Relaxed structures: P63/mmc PtSn(10-11) on Fm-3m CsH(100)

3 cells of PtSn(10-11) on 4 of CsH(100), with [01-1-1] along [011]; the film is strained by +2.0% and −3.3% in the plane and +1.0% along its normal. The learned potential PET-MAD placed the film on the substrate, for up to three pairs of terminations. DFT then relaxed up to 6 Å on each side of the interface, with the rest of the substrate held and the rest of the film rigid, and the same atoms of each slab alone.

The interface (24 Cs, 24 H, 24 Pt and 24 Sn atoms), relaxed in r2SCAN+rVV10:
96
Lattice="8.9303 0 0 0 8.9303 0 0 0 43.2" pbc="T T F"
Cs 2.232 2.231 7.212
Cs 6.698 2.231 7.212
Cs 2.232 6.696 7.212
Cs 6.698 6.696 7.212
H 4.46 4.459 7.277
H 8.925 4.459 7.277
H 4.46 8.924 7.277
H 8.925 8.924 7.277
Cs 0.012 0.009 10.366
Cs 4.477 0.009 10.366
H 2.224 2.231 10.353
H 6.69 2.231 10.353
Cs 0.012 4.474 10.366
Cs 4.477 4.474 10.366
H 2.224 6.696 10.353
H 6.69 6.696 10.353
H 0 0 13.532
H 4.465 0 13.532
Cs 2.233 2.233 13.532
Cs 6.698 2.233 13.532
H 0 4.465 13.532
H 4.465 4.465 13.532
Cs 2.233 6.698 13.532
Cs 6.698 6.698 13.532
Cs 0 0 16.689
Cs 4.465 0 16.689
H 2.233 2.233 16.689
H 6.698 2.233 16.689
Cs 0 4.465 16.689
Cs 4.465 4.465 16.689
H 2.233 6.698 16.689
H 6.698 6.698 16.689
Cs 2.283 2.202 19.609
H 0.028 4.25 19.722
Cs 6.727 6.733 19.694
H 0.048 0.203 19.82
H 4.423 8.921 19.841
Cs 6.672 2.178 19.9
Cs 1.984 6.707 20.237
H 4.444 4.454 20.39
H 8.358 6.585 22.011
Cs 0.192 4.027 22.943
Cs 3.969 2.808 23.337
Cs 5.793 6.279 23.438
Cs 0.424 8.914 23.379
H 4.32 8.592 24.042
H 7.03 2.256 24.079
H 1.929 5.949 24.281
Pt 3.668 0.248 25.404
Pt 6.637 3.203 25.351
Pt 0.831 6.281 25.439
Sn 8.306 1.641 26.675
Sn 2.392 4.603 26.677
Pt 2.063 1.925 26.798
Pt 5.069 4.882 26.813
Sn 5.319 7.618 26.755
Pt 8.019 7.85 26.818
Sn 7.718 5.199 26.919
Sn 4.714 2.212 27.008
Sn 1.749 8.217 27.049
Pt 6.424 0.601 28.287
Pt 0.443 3.565 28.26
Pt 3.417 6.513 28.291
Sn 2.101 1.907 29.586
Sn 5.088 4.873 29.601
Sn 8.063 7.853 29.6
Pt 7.771 5.17 29.743
Pt 4.794 2.184 29.774
Pt 1.827 8.139 29.788
Sn 7.499 2.479 29.991
Sn 1.534 5.434 29.989
Sn 4.523 8.416 29.988
Pt 0.239 0.792 31.277
Pt 3.216 3.769 31.277
Pt 6.193 6.745 31.277
Sn 4.87 2.115 32.572
Sn 7.847 5.092 32.572
Sn 1.893 8.069 32.572
Pt 7.569 2.395 32.748
Pt 1.615 5.371 32.748
Pt 4.592 8.348 32.748
Sn 1.352 2.66 32.981
Sn 4.329 5.637 32.981
Sn 7.305 8.613 32.981
Pt 3.031 0.974 34.328
Pt 6.008 3.95 34.328
Pt 0.054 6.927 34.328
Sn 7.673 2.287 35.561
Sn 1.72 5.264 35.561
Sn 4.696 8.24 35.561
Pt 1.336 2.668 35.669
Pt 4.312 5.645 35.669
Pt 7.289 8.622 35.669
Sn 4.077 2.908 35.963
Sn 7.054 5.884 35.963
Sn 1.1 8.861 35.963

The strained slab of P63/mmc PtSn(10-11) alone (24 Pt and 24 Sn atoms), relaxed in r2SCAN+rVV10:
48
Lattice="8.9303 0 0 0 8.9303 0 0 0 24" pbc="T T F"
Pt 3.712 0.28 6.825
Pt 6.689 3.256 6.825
Pt 0.736 6.233 6.825
Sn 8.33 1.616 7.886
Sn 2.377 4.593 7.886
Sn 5.354 7.569 7.885
Pt 2.061 1.931 8.112
Pt 5.038 4.907 8.112
Pt 8.015 7.884 8.112
Sn 4.761 2.207 8.251
Sn 7.738 5.184 8.251
Sn 1.785 8.161 8.251
Pt 6.427 0.544 9.594
Pt 0.473 3.521 9.595
Pt 3.45 6.497 9.594
Sn 2.133 1.86 10.858
Sn 5.109 4.837 10.859
Sn 8.086 7.814 10.859
Pt 4.814 2.156 11.021
Pt 7.791 5.133 11.021
Pt 1.837 8.11 11.021
Sn 7.504 2.443 11.241
Sn 1.55 5.42 11.241
Sn 4.527 8.396 11.241
Pt 0.248 0.768 12.532
Pt 3.225 3.745 12.532
Pt 6.202 6.721 12.532
Sn 4.879 2.091 13.826
Sn 7.856 5.068 13.826
Sn 1.902 8.045 13.826
Pt 7.578 2.37 14.002
Pt 1.624 5.347 14.002
Pt 4.601 8.324 14.002
Sn 1.361 2.636 14.236
Sn 4.338 5.612 14.236
Sn 7.315 8.589 14.236
Pt 3.04 0.95 15.583
Pt 6.017 3.926 15.583
Pt 0.064 6.903 15.583
Sn 7.682 2.263 16.816
Sn 1.729 5.24 16.816
Sn 4.705 8.216 16.816
Pt 1.345 2.644 16.924
Pt 4.322 5.621 16.924
Pt 7.298 8.598 16.924
Sn 4.086 2.883 17.218
Sn 7.063 5.86 17.218
Sn 1.109 8.837 17.218

The interface (24 Cs, 24 H, 24 Pt and 24 Sn atoms), relaxed in r2SCAN+rVV10:
96
Lattice="8.9303 0 0 0 8.9303 0 0 0 43.2" pbc="T T F"
Cs 2.232 2.231 6.783
Cs 6.698 2.231 6.783
H 4.46 4.459 6.848
H 8.925 4.459 6.848
Cs 2.232 6.696 6.783
Cs 6.698 6.696 6.783
H 4.46 8.924 6.848
H 8.925 8.924 6.848
Cs 0.012 0.009 9.937
Cs 4.477 0.009 9.937
H 2.224 2.231 9.923
H 6.69 2.231 9.923
Cs 0.012 4.474 9.937
Cs 4.477 4.474 9.937
H 2.224 6.696 9.923
H 6.69 6.696 9.923
H 0 0 13.103
H 4.465 0 13.103
Cs 2.233 2.233 13.103
Cs 6.698 2.233 13.103
H 0 4.465 13.103
H 4.465 4.465 13.103
Cs 2.233 6.698 13.103
Cs 6.698 6.698 13.103
Cs 0 0 16.26
Cs 4.465 0 16.26
H 2.233 2.233 16.26
H 6.698 2.233 16.26
Cs 0 4.465 16.26
Cs 4.465 4.465 16.26
H 2.233 6.698 16.26
H 6.698 6.698 16.26
Cs 2.232 2.212 19.339
Cs 6.67 2.232 19.342
H 4.461 0.069 19.427
H 8.902 0.102 19.448
Cs 2.209 6.698 19.37
Cs 6.688 6.688 19.403
H 8.925 4.357 19.497
H 4.442 4.383 19.558
H 2.111 6.921 22.235
H 6.689 6.862 22.308
Cs 8.75 0.131 22.78
Cs 4.393 8.716 22.834
Cs 0.006 4.94 22.887
Cs 4.357 4.806 23.022
H 6.611 1.63 24.347
H 3.062 2.162 24.348
Pt 6.406 1.935 25.923
Sn 3.691 1.696 25.998
Sn 6.707 4.713 25.972
Sn 0.811 7.581 25.986
Pt 3.535 7.896 26.246
Pt 0.534 4.867 26.314
Sn 0.078 2.311 26.436
Sn 6.117 8.216 26.405
Sn 3.105 5.317 26.459
Pt 4.803 3.578 27.548
Pt 1.796 0.619 27.573
Pt 7.818 6.563 27.649
Sn 6.471 1.908 28.836
Sn 0.518 4.881 29.011
Sn 3.465 7.878 28.962
Pt 6.18 8.134 29.14
Pt 0.241 2.166 29.184
Pt 3.246 5.147 29.195
Sn 2.949 2.457 29.326
Sn 5.931 5.414 29.301
Sn 8.905 8.416 29.329
Pt 4.624 0.802 30.634
Pt 7.569 3.748 30.656
Pt 1.639 6.745 30.674
Sn 0.321 2.101 31.936
Sn 3.297 5.077 31.936
Sn 6.274 8.054 31.936
Pt 3.014 2.383 32.13
Pt 5.991 5.36 32.13
Pt 0.037 8.336 32.13
Sn 5.708 2.666 32.333
Sn 8.685 5.642 32.333
Sn 2.731 8.619 32.333
Pt 7.375 0.997 33.62
Pt 1.421 3.974 33.62
Pt 4.398 6.95 33.62
Sn 3.08 2.322 34.941
Sn 6.057 5.299 34.941
Sn 0.103 8.275 34.941
Pt 5.776 2.602 35.064
Pt 8.753 5.579 35.064
Pt 2.799 8.556 35.064
Sn 8.43 2.925 35.424
Sn 2.476 5.901 35.424
Sn 5.453 8.878 35.424
Pt 1.163 1.263 36.401
Pt 4.14 4.239 36.401
Pt 7.117 7.216 36.401

The strained slab of P63/mmc PtSn(10-11) alone (24 Pt and 24 Sn atoms), relaxed in r2SCAN+rVV10:
48
Lattice="8.9303 0 0 0 8.9303 0 0 0 24" pbc="T T F"
Sn 3.753 1.647 6.792
Sn 6.729 4.624 6.792
Sn 0.776 7.601 6.792
Pt 6.5 1.877 7.124
Sn 0.169 2.255 7.149
Pt 0.547 4.854 7.124
Sn 3.146 5.231 7.149
Pt 3.523 7.831 7.124
Sn 6.123 8.208 7.149
Pt 1.826 0.597 8.434
Pt 4.803 3.574 8.434
Pt 7.78 6.55 8.434
Sn 6.471 1.907 9.794
Sn 0.518 4.883 9.794
Sn 3.494 7.86 9.794
Pt 0.249 2.175 9.978
Pt 3.226 5.151 9.978
Pt 6.203 8.128 9.978
Sn 2.941 2.46 10.15
Sn 5.917 5.437 10.15
Sn 8.894 8.413 10.15
Pt 4.614 0.787 11.486
Pt 7.591 3.764 11.486
Pt 1.637 6.741 11.486
Sn 0.32 2.106 12.757
Sn 3.297 5.082 12.757
Sn 6.274 8.059 12.757
Pt 3.013 2.388 12.951
Pt 5.99 5.365 12.951
Pt 0.037 8.341 12.951
Sn 5.707 2.671 13.154
Sn 8.684 5.647 13.154
Sn 2.731 8.624 13.154
Pt 7.374 1.002 14.441
Pt 1.421 3.979 14.441
Pt 4.398 6.955 14.441
Sn 3.079 2.327 15.762
Sn 6.056 5.304 15.762
Sn 0.102 8.28 15.762
Pt 5.776 2.607 15.885
Pt 8.752 5.584 15.885
Pt 2.799 8.561 15.885
Sn 8.43 2.929 16.245
Sn 2.476 5.906 16.245
Sn 5.453 8.883 16.245
Pt 1.163 1.268 17.222
Pt 4.139 4.244 17.222
Pt 7.116 7.221 17.222
